Relaxed crystal structures

GdHSe2 (Cmc21), relaxed in r2SCAN+rVV10:
{"group": "Cmc2_1", "cell": {"a": 4.209, "b": 17.827, "c": 5.688}, "sites": [["Gd", "4a", 0, 0.1864, 0], ["H", "4a", 0, 0.4399, 0.2775], ["Se", "4a", 0, 0.1991, 0.5012], ["Se", "4a", 0, 0.4249, 0.5323]]}

CsGdSe2 (R-3m), relaxed in r2SCAN+rVV10:
{"group": "R-3m", "cell": {"a": 4.257, "c": 24.953}, "sites": [["Cs", "3a", 0, 0, 0], ["Gd", "3b", 0, 0, 0.5], ["Se", "6c", 0, 0, 0.2294]]}

KGdGeSe4 (P21), relaxed in r2SCAN+rVV10:
{"group": "P2_1", "cell": {"a": 6.752, "b": 6.983, "c": 8.828, "beta": 108.01}, "sites": [["K", "2a", 0.2495, 0.26, 0.0601], ["Gd", "2a", 0.2316, 0.267, 0.5535], ["Ge", "2a", 0.2194, 0.732, 0.3214], ["Se", "2a", 0.9636, 0.4899, 0.2723], ["Se", "2a", 0.009, 0.0074, 0.2881], ["Se", "2a", 0.4209, 0.7282, 0.151], ["Se", "2a", 0.4343, 0.6668, 0.5815]]}

Li2GdGaSe4 (I-42m), relaxed in r2SCAN+rVV10:
{"group": "I-42m", "cell": {"a": 6.86, "c": 7.344}, "sites": [["Gd", "2a", 0, 0, 0], ["Ga", "2b", 0, 0, 0.5], ["Li", "4d", 0, 0.5, 0.25], ["Se", "8i", 0.2034, 0.2034, 0.3173]]}

Cs3GdSe3 (P63/m), relaxed in r2SCAN+rVV10:
{"group": "P6_3/m", "cell": {"a": 10.536, "c": 7.282}, "sites": [["Gd", "2c", "1/3", "2/3", 0.25], ["Cs", "6h", 0.3448, 0.2715, 0.25], ["Se", "6h", 0.0866, 0.4063, 0.25]]}

Cs2GdGaSe4 (Fddd), relaxed in r2SCAN+rVV10:
{"group": "Fddd", "origin": 2, "cell": {"a": 6.66, "b": 18.91, "c": 27.532}, "sites": [["Gd", "8a", 0.125, 0.125, 0.125], ["Ga", "8b", 0.625, 0.125, 0.125], ["Cs", "16g", 0.625, 0.125, 0.2824], ["Se", "32h", 0.4109, 0.1988, 0.1754]]}

KBa2GdSe4 (I4/mmm), relaxed in r2SCAN+rVV10:
{"group": "I4/mmm", "cell": {"a": 6.338, "c": 13.009}, "sites": [["Gd", "2a", 0, 0, 0], ["K", "2b", 0, 0, 0.5], ["Ba", "4d", 0, 0.5, 0.25], ["Se", "4c", 0, 0.5, 0], ["Se", "4e", 0, 0, 0.2177]]}

KBa2GdSe4 (Cmcm), relaxed in r2SCAN+rVV10:
{"group": "Cmcm", "cell": {"a": 9.065, "b": 9.071, "c": 12.942}, "sites": [["K", "4c", 0, 0.2428, 0.25], ["Ba", "8e", 0.2507, 0, 0], ["Gd", "4c", 0, 0.718, 0.25], ["Se", "8f", 0, 0.2474, 0.5313], ["Se", "8g", 0.2348, 0.5085, 0.25]]}

CsBa2GdSe4 (Cmcm), relaxed in r2SCAN+rVV10:
{"group": "Cmcm", "cell": {"a": 9.558, "b": 9.292, "c": 12.931}, "sites": [["Cs", "4c", 0, 0.2123, 0.25], ["Ba", "8e", 0.2548, 0, 0], ["Gd", "4c", 0, 0.7002, 0.25], ["Se", "8f", 0, 0.2408, 0.5345], ["Se", "8g", 0.2141, 0.5022, 0.25]]}

Ba5Gd2Te4Se4 (Cmmm), relaxed in r2SCAN+rVV10:
{"group": "Cmmm", "cell": {"a": 9.104, "b": 13.627, "c": 9.101}, "sites": [["Gd", "2a", 0, 0, 0], ["Gd", "2c", 0.5, 0, 0.5], ["Ba", "2b", 0.5, 0, 0], ["Ba", "8m", 0.25, 0.25, 0.2569], ["Te", "8o", 0.2366, 0, 0.259], ["Se", "4i", 0, 0.2197, 0], ["Se", "4j", 0, 0.293, 0.5]]}

K2GdInSe4 (I-42m), relaxed in r2SCAN+rVV10:
{"group": "I-42m", "cell": {"a": 7.984, "c": 7.091}, "sites": [["Gd", "2a", 0, 0, 0], ["In", "2b", 0, 0, 0.5], ["K", "4c", 0, 0.5, 0], ["Se", "8i", 0.1808, 0.1808, 0.2686]]}

K2GdAlSe4 (I-42m), relaxed in r2SCAN+rVV10:
{"group": "I-42m", "cell": {"a": 7.925, "c": 6.967}, "sites": [["Gd", "2a", 0, 0, 0], ["Al", "2b", 0, 0, 0.5], ["K", "4c", 0, 0.5, 0], ["Se", "8i", 0.1717, 0.1717, 0.2882]]}

Cs2GdInSe4 (I-42m), relaxed in r2SCAN+rVV10:
{"group": "I-42m", "cell": {"a": 8.627, "c": 7.21}, "sites": [["Cs", "4c", 0, 0.5, 0], ["Gd", "2a", 0, 0, 0], ["In", "2b", 0, 0, 0.5], ["Se", "8i", 0.1653, 0.1653, 0.2661]]}
